Relaxed structures from a DFT study of CH4 adsorbed on bare Pt(111)

They can include metastable forms and reference structures, such as a clean host or a free molecule. Learned potentials proposed many of the starting structures, and made any amorphous part.

A slab (CH4Pt64), relaxed in r2SCAN+rVV10 with the first 32 atoms held:
69
Lattice="11.1024 0 0 -5.5512 9.615 0 0 0 24" pbc="T T F"
Pt 0 1.603 5
Pt 2.776 1.603 5
Pt 5.551 1.603 5
Pt 8.327 1.603 5
Pt -1.388 4.006 5
Pt 1.388 4.006 5
Pt 4.163 4.006 5
Pt 6.939 4.006 5
Pt -2.776 6.41 5
Pt 0 6.41 5
Pt 2.776 6.41 5
Pt 5.551 6.41 5
Pt -4.163 8.814 5
Pt -1.388 8.814 5
Pt 1.388 8.814 5
Pt 4.163 8.814 5
Pt 1.388 0.801 7.266
Pt 4.163 0.801 7.266
Pt 6.939 0.801 7.266
Pt 9.715 0.801 7.266
Pt 0 3.205 7.266
Pt 2.776 3.205 7.266
Pt 5.551 3.205 7.266
Pt 8.327 3.205 7.266
Pt -1.388 5.609 7.266
Pt 1.388 5.609 7.266
Pt 4.163 5.609 7.266
Pt 6.939 5.609 7.266
Pt -2.776 8.012 7.266
Pt 0 8.012 7.266
Pt 2.776 8.012 7.266
Pt 5.551 8.012 7.266
Pt 0 0 9.51
Pt 2.775 0 9.509
Pt 5.551 0 9.51
Pt 8.327 0 9.509
Pt -1.387 2.403 9.508
Pt 1.388 2.403 9.508
Pt 4.163 2.404 9.51
Pt 6.939 2.404 9.509
Pt -2.776 4.808 9.509
Pt 0 4.808 9.508
Pt 2.776 4.808 9.509
Pt 5.551 4.808 9.509
Pt -4.164 7.212 9.509
Pt -1.388 7.212 9.509
Pt 1.388 7.212 9.509
Pt 4.164 7.212 9.509
Pt 0 1.604 11.79
Pt 2.776 1.603 11.79
Pt 5.551 1.604 11.79
Pt 8.327 1.603 11.79
Pt -1.39 4.005 11.787
Pt 1.39 4.005 11.786
Pt 4.165 4.007 11.79
Pt 6.939 4.007 11.79
Pt -2.777 6.41 11.79
Pt 0 6.413 11.787
Pt 2.778 6.41 11.789
Pt 5.551 6.411 11.79
Pt -4.163 8.814 11.79
Pt -1.389 8.817 11.79
Pt 1.389 8.817 11.79
Pt 4.164 8.814 11.79
H 0.033 6.468 14.474
H -0.852 4.958 14.802
H 0.928 4.959 14.779
C 0.041 5.534 15.044
H 0.055 5.769 16.107

A slab (CH4Pt64), relaxed in r2SCAN+rVV10 with the first 32 atoms held:
69
Lattice="11.1024 0 0 -5.5512 9.615 0 0 0 24" pbc="T T F"
Pt 0 1.603 5
Pt 2.776 1.603 5
Pt 5.551 1.603 5
Pt 8.327 1.603 5
Pt -1.388 4.006 5
Pt 1.388 4.006 5
Pt 4.163 4.006 5
Pt 6.939 4.006 5
Pt -2.776 6.41 5
Pt 0 6.41 5
Pt 2.776 6.41 5
Pt 5.551 6.41 5
Pt -4.163 8.814 5
Pt -1.388 8.814 5
Pt 1.388 8.814 5
Pt 4.163 8.814 5
Pt 1.388 0.801 7.266
Pt 4.163 0.801 7.266
Pt 6.939 0.801 7.266
Pt 9.715 0.801 7.266
Pt 0 3.205 7.266
Pt 2.776 3.205 7.266
Pt 5.551 3.205 7.266
Pt 8.327 3.205 7.266
Pt -1.388 5.609 7.266
Pt 1.388 5.609 7.266
Pt 4.163 5.609 7.266
Pt 6.939 5.609 7.266
Pt -2.776 8.012 7.266
Pt 0 8.012 7.266
Pt 2.776 8.012 7.266
Pt 5.551 8.012 7.266
Pt 0 0 9.509
Pt 2.775 0 9.509
Pt 5.551 0 9.507
Pt 8.328 0 9.509
Pt -1.387 2.404 9.509
Pt 1.388 2.404 9.509
Pt 4.163 2.404 9.509
Pt 6.94 2.404 9.509
Pt -2.775 4.807 9.509
Pt 0 4.807 9.509
Pt 2.776 4.807 9.509
Pt 5.551 4.807 9.51
Pt -4.163 7.211 9.51
Pt -1.388 7.21 9.509
Pt 1.388 7.21 9.509
Pt 4.164 7.211 9.51
Pt 0 1.602 11.79
Pt 2.776 1.602 11.79
Pt 5.551 1.605 11.786
Pt 8.328 1.602 11.789
Pt -1.387 4.006 11.79
Pt 1.388 4.006 11.79
Pt 4.163 4.007 11.791
Pt 6.94 4.007 11.79
Pt -2.776 6.409 11.79
Pt 0 6.409 11.79
Pt 2.777 6.408 11.791
Pt 5.552 6.41 11.791
Pt -4.164 8.813 11.79
Pt -1.39 8.812 11.786
Pt 1.391 8.812 11.785
Pt 4.165 8.813 11.79
H 5.749 1.149 14.643
H -0.687 9.221 14.726
H 1.091 9.224 14.651
C 5.766 0.132 15.04
H 5.814 0.165 16.128

A slab (CH4Pt64), relaxed in rev-vdW-DF2 with the first 32 atoms held:
69
Lattice="11.1835 0 0 -5.5917 9.6852 0 0 0 24.1752" pbc="T T F"
Pt 0 1.615 5.037
Pt 2.796 1.615 5.037
Pt 5.591 1.615 5.037
Pt 8.388 1.615 5.037
Pt -1.398 4.035 5.037
Pt 1.398 4.035 5.037
Pt 4.193 4.035 5.037
Pt 6.99 4.035 5.037
Pt -2.796 6.457 5.037
Pt 0 6.457 5.037
Pt 2.796 6.457 5.037
Pt 5.592 6.457 5.037
Pt -4.193 8.878 5.037
Pt -1.398 8.878 5.037
Pt 1.398 8.878 5.037
Pt 4.193 8.878 5.037
Pt 1.398 0.807 7.319
Pt 4.193 0.807 7.319
Pt 6.99 0.807 7.319
Pt 9.786 0.807 7.319
Pt 0 3.228 7.319
Pt 2.796 3.228 7.319
Pt 5.592 3.228 7.319
Pt 8.388 3.228 7.319
Pt -1.398 5.65 7.319
Pt 1.398 5.65 7.319
Pt 4.193 5.65 7.319
Pt 6.99 5.65 7.319
Pt -2.796 8.07 7.319
Pt 0 8.07 7.319
Pt 2.796 8.07 7.319
Pt 5.592 8.07 7.319
Pt 0 0 9.579
Pt 2.795 0 9.578
Pt 5.592 0 9.576
Pt 8.388 0 9.578
Pt -1.397 2.421 9.578
Pt 1.398 2.421 9.578
Pt 4.193 2.421 9.578
Pt 6.99 2.421 9.578
Pt -2.796 4.842 9.579
Pt 0 4.842 9.578
Pt 2.796 4.842 9.579
Pt 5.592 4.843 9.579
Pt -4.194 7.264 9.579
Pt -1.398 7.263 9.578
Pt 1.398 7.263 9.578
Pt 4.194 7.264 9.579
Pt 0 1.614 11.873
Pt 2.796 1.614 11.873
Pt 5.592 1.616 11.869
Pt 8.388 1.614 11.873
Pt -1.398 4.035 11.873
Pt 1.398 4.035 11.873
Pt 4.194 4.036 11.873
Pt 6.99 4.036 11.873
Pt -2.796 6.456 11.873
Pt 0 6.456 11.873
Pt 2.796 6.456 11.873
Pt 5.592 6.456 11.873
Pt -4.194 8.878 11.873
Pt -1.399 8.877 11.869
Pt 1.4 8.877 11.869
Pt 4.195 8.878 11.873
H 5.629 1.04 14.918
H -0.852 9.169 14.925
H 0.941 9.177 14.921
C 5.635 0.006 15.29
H 5.638 0.01 16.387

A slab (CH4Pt64), relaxed in vdW-DF2 with the first 32 atoms held:
69
Lattice="11.6431 0 0 -5.8215 10.0832 0 0 0 25.1688" pbc="T T F"
Pt 0 1.681 5.244
Pt 2.911 1.681 5.244
Pt 5.821 1.681 5.244
Pt 8.732 1.681 5.244
Pt -1.456 4.201 5.244
Pt 1.456 4.201 5.244
Pt 4.366 4.201 5.244
Pt 7.277 4.201 5.244
Pt -2.911 6.722 5.244
Pt 0 6.722 5.244
Pt 2.911 6.722 5.244
Pt 5.821 6.722 5.244
Pt -4.366 9.243 5.244
Pt -1.456 9.243 5.244
Pt 1.456 9.243 5.244
Pt 4.366 9.243 5.244
Pt 1.456 0.84 7.62
Pt 4.366 0.84 7.62
Pt 7.277 0.84 7.62
Pt 10.188 0.84 7.62
Pt 0 3.361 7.62
Pt 2.911 3.361 7.62
Pt 5.821 3.361 7.62
Pt 8.732 3.361 7.62
Pt -1.456 5.882 7.62
Pt 1.456 5.882 7.62
Pt 4.366 5.882 7.62
Pt 7.277 5.882 7.62
Pt -2.911 8.402 7.62
Pt 0 8.402 7.62
Pt 2.911 8.402 7.62
Pt 5.821 8.402 7.62
Pt 0 0 9.972
Pt 2.91 0 9.97
Pt 5.822 0 9.969
Pt 8.734 0 9.97
Pt -1.455 2.521 9.971
Pt 1.455 2.521 9.971
Pt 4.365 2.521 9.97
Pt 7.278 2.521 9.97
Pt -2.911 5.041 9.972
Pt 0 5.041 9.971
Pt 2.911 5.041 9.972
Pt 5.821 5.042 9.972
Pt -4.366 7.562 9.972
Pt -1.455 7.561 9.97
Pt 1.456 7.561 9.97
Pt 4.366 7.562 9.972
Pt 0 1.68 12.371
Pt 2.911 1.68 12.37
Pt 5.822 1.683 12.364
Pt 8.732 1.68 12.37
Pt -1.455 4.201 12.371
Pt 1.455 4.201 12.371
Pt 4.366 4.202 12.371
Pt 7.277 4.202 12.371
Pt -2.911 6.721 12.371
Pt 0 6.722 12.37
Pt 2.911 6.721 12.371
Pt 5.821 6.721 12.371
Pt -4.367 9.242 12.371
Pt -1.458 9.241 12.364
Pt 1.458 9.241 12.364
Pt 4.367 9.242 12.371
H -0.914 9.563 15.547
H 5.797 1.022 15.579
H 0.866 9.564 15.582
C -0.031 10.074 15.935
H -0.053 10.064 17.025
